Relaxed structures: P42/mnm SnO2(100) on P2/c ZnWO4(010)

3 cells of SnO2(100) on 2 of ZnWO4(010), with [010] along [100]; the film is strained by +2.1% and −2.0% in the plane and +0.1% along its normal. The learned potential PET-MAD placed the film on the substrate, for up to three pairs of terminations. DFT then relaxed up to 6 Å on each side of the interface, with the rest of the substrate held and the rest of the film rigid, and the same atoms of each slab alone.

The interface (112 O, 24 Sn, 16 W and 16 Zn atoms), relaxed in r2SCAN+rVV10:
168
Lattice="4.661 0 0 0.0823 9.8163 0 0 0 56" pbc="T T F"
O 3.482 2.785 7.202
O 1.23 4.588 7.202
O 3.523 7.693 7.202
O 1.271 9.496 7.202
Zn 4.665 1.235 7.737
Zn 4.707 6.143 7.737
W 2.355 3.686 8.247
W 2.396 8.594 8.247
O 3.361 0.275 8.774
O 1.313 2.187 8.774
O 3.403 5.183 8.774
O 1.354 7.095 8.774
O 3.366 2.75 9.954
O 1.351 4.616 9.951
O 3.407 7.658 9.954
O 1.393 9.524 9.951
W 2.34 1.228 10.423
W 2.381 6.137 10.423
Zn 4.691 3.682 11.168
Zn 4.732 8.59 11.168
O 3.53 0.475 11.521
O 1.146 1.979 11.52
O 3.571 5.383 11.521
O 1.187 6.887 11.52
O 3.552 2.93 12.897
O 1.171 4.432 12.897
O 3.593 7.838 12.897
O 1.212 9.341 12.897
Zn 0.01 1.227 13.216
Zn 0.051 6.135 13.216
W 2.361 3.681 14.008
W 2.402 8.589 14.008
O 3.347 0.316 14.448
O 1.334 2.138 14.448
O 3.389 5.224 14.448
O 1.375 7.046 14.448
O 3.368 2.77 15.647
O 1.355 4.592 15.647
O 3.409 7.678 15.647
O 1.396 9.5 15.647
W 2.341 1.227 16.087
W 2.382 6.135 16.087
Zn 0.031 3.681 16.879
Zn 0.072 8.589 16.879
O 3.531 0.476 17.198
O 1.151 1.978 17.198
O 3.572 5.384 17.198
O 1.192 6.886 17.198
O 3.552 2.93 18.585
O 1.171 4.432 18.585
O 3.593 7.838 18.585
O 1.212 9.341 18.585
Zn 0.01 1.227 18.905
Zn 0.051 6.135 18.905
W 2.361 3.681 19.697
W 2.402 8.589 19.697
O 3.347 0.316 20.137
O 1.334 2.138 20.137
O 3.389 5.224 20.137
O 1.375 7.046 20.137
O 3.368 2.77 21.336
O 1.355 4.592 21.336
O 3.409 7.678 21.336
O 1.396 9.5 21.336
W 2.341 1.227 21.776
W 2.382 6.135 21.776
Zn 0.031 3.681 22.568
Zn 0.072 8.589 22.568
O 3.531 0.476 22.887
O 1.151 1.978 22.887
O 3.572 5.384 22.887
O 1.192 6.886 22.887
O 3.58 2.91 24.256
O 1.191 4.434 24.254
O 3.522 7.841 24.322
O 1.136 9.324 24.317
Zn 0.024 1.238 24.63
Zn 0.135 6.188 24.592
W 2.403 3.708 25.343
W 2.375 8.634 25.426
O 3.409 5.276 25.68
O 3.278 0.351 25.806
O 1.351 2.198 25.85
O 1.343 7.076 25.987
O 3.498 2.748 26.996
O 1.567 4.554 27.037
O 3.33 7.83 27.077
O 1.273 9.642 27.087
W 2.324 1.326 27.511
W 2.567 6.115 27.457
Zn 0.111 3.731 28.149
O 4.101 5.594 28.08
Zn 4.674 8.656 28.224
O 3.372 0.367 28.507
O 1.449 2.295 28.763
O 1.833 6.336 29.082
O 4.71 7.92 30.04
O 4.691 4.275 30.097
O 4.553 1.106 30.469
Sn 0.805 6.062 30.845
Sn 0.856 2.728 31.085
Sn 0.862 9.347 31.235
O 1.906 4.425 31.795
O 1.892 7.668 31.844
O 1.968 1.134 31.902
O 4.171 6.074 32.441
O 4.212 2.796 32.651
O 4.227 9.281 32.729
Sn 3.219 4.429 33.377
Sn 3.21 7.659 33.436
Sn 3.205 1.162 33.478
O 2.25 2.803 34.318
O 2.292 6.04 34.304
O 2.28 9.321 34.316
O 4.576 1.149 34.946
O 4.606 4.438 34.895
O 4.627 7.668 34.915
Sn 0.851 2.778 35.806
Sn 0.879 6.05 35.806
Sn 0.906 9.322 35.806
O 1.721 1.145 36.744
O 1.748 4.417 36.744
O 1.776 7.689 36.744
O 4.066 2.783 37.247
O 4.093 6.055 37.247
O 4.12 9.327 37.247
Sn 3.168 1.143 38.184
Sn 3.195 4.415 38.184
Sn 3.223 7.687 38.184
O 2.296 2.777 39.121
O 2.323 6.049 39.121
O 2.35 9.321 39.121
O 4.612 1.139 39.627
O 4.64 4.411 39.627
O 4.667 7.683 39.627
Sn 0.851 2.778 40.563
Sn 0.879 6.05 40.563
Sn 0.906 9.322 40.563
O 1.721 1.145 41.501
O 1.748 4.417 41.501
O 1.776 7.689 41.501
O 4.066 2.783 42.005
O 4.093 6.055 42.005
O 4.12 9.327 42.005
Sn 3.168 1.143 42.941
Sn 3.195 4.415 42.941
Sn 3.223 7.687 42.941
O 2.279 2.782 43.852
O 2.306 6.054 43.852
O 2.334 9.327 43.852
O 4.592 1.148 44.405
O 4.619 4.42 44.405
O 4.646 7.692 44.405
Sn 0.858 2.78 45.314
Sn 0.885 6.052 45.314
Sn 0.913 9.324 45.314
O 1.791 1.141 46.195
O 1.818 4.413 46.195
O 1.846 7.685 46.195
O 4.207 2.779 46.859
O 4.234 6.051 46.859
O 4.261 9.323 46.859
Sn 3.106 1.142 47.727
Sn 3.133 4.414 47.727
Sn 3.16 7.686 47.727
O 2.523 2.781 48.742
O 2.551 6.053 48.742
O 2.578 9.325 48.742

The strained slab of P42/mnm SnO2(100) alone (48 O and 24 Sn atoms), relaxed in r2SCAN+rVV10:
72
Lattice="4.661 0 0 0.0823 9.8163 0 0 0 32" pbc="T T F"
O 0.128 1.2 6.641
O 0.155 4.472 6.641
O 0.183 7.744 6.641
Sn 0.747 2.833 7.652
Sn 0.774 6.106 7.652
Sn 0.802 9.378 7.652
O 1.827 1.199 8.516
O 1.854 4.471 8.516
O 1.882 7.743 8.516
O 4.099 2.833 9.181
O 4.126 6.105 9.181
O 4.154 9.377 9.18
Sn 3.135 1.201 10.063
Sn 3.162 4.473 10.063
Sn 3.189 7.745 10.063
O 2.235 2.84 10.971
O 2.262 6.113 10.971
O 2.289 9.385 10.971
O 4.556 1.203 11.52
O 4.583 4.475 11.521
O 4.611 7.747 11.52
Sn 0.813 2.835 12.433
Sn 0.84 6.107 12.433
Sn 0.868 9.379 12.433
O 1.682 1.202 13.371
O 1.71 4.474 13.371
O 1.737 7.746 13.371
O 4.027 2.84 13.875
O 4.054 6.112 13.875
O 4.082 9.384 13.875
Sn 3.129 1.2 14.811
Sn 3.157 4.473 14.811
Sn 3.184 7.745 14.811
O 2.257 2.834 15.748
O 2.284 6.106 15.748
O 2.312 9.378 15.748
O 4.574 1.196 16.255
O 4.601 4.468 16.255
O 4.629 7.74 16.255
Sn 0.813 2.835 17.19
Sn 0.84 6.107 17.19
Sn 0.868 9.379 17.19
O 1.682 1.202 18.128
O 1.71 4.474 18.128
O 1.737 7.746 18.128
O 4.027 2.84 18.632
O 4.054 6.112 18.632
O 4.082 9.384 18.632
Sn 3.129 1.2 19.569
Sn 3.157 4.473 19.569
Sn 3.184 7.745 19.569
O 2.24 2.84 20.479
O 2.268 6.112 20.479
O 2.295 9.384 20.479
O 4.553 1.205 21.032
O 4.58 4.477 21.032
O 4.608 7.749 21.032
Sn 0.819 2.837 21.941
Sn 0.847 6.109 21.941
Sn 0.874 9.381 21.941
O 1.752 1.198 22.822
O 1.78 4.47 22.822
O 1.807 7.742 22.822
O 4.168 2.836 23.486
O 4.195 6.108 23.486
O 4.223 9.38 23.486
Sn 3.067 1.2 24.354
Sn 3.094 4.472 24.354
Sn 3.122 7.744 24.354
O 2.485 2.838 25.369
O 2.512 6.11 25.369
O 2.54 9.382 25.369
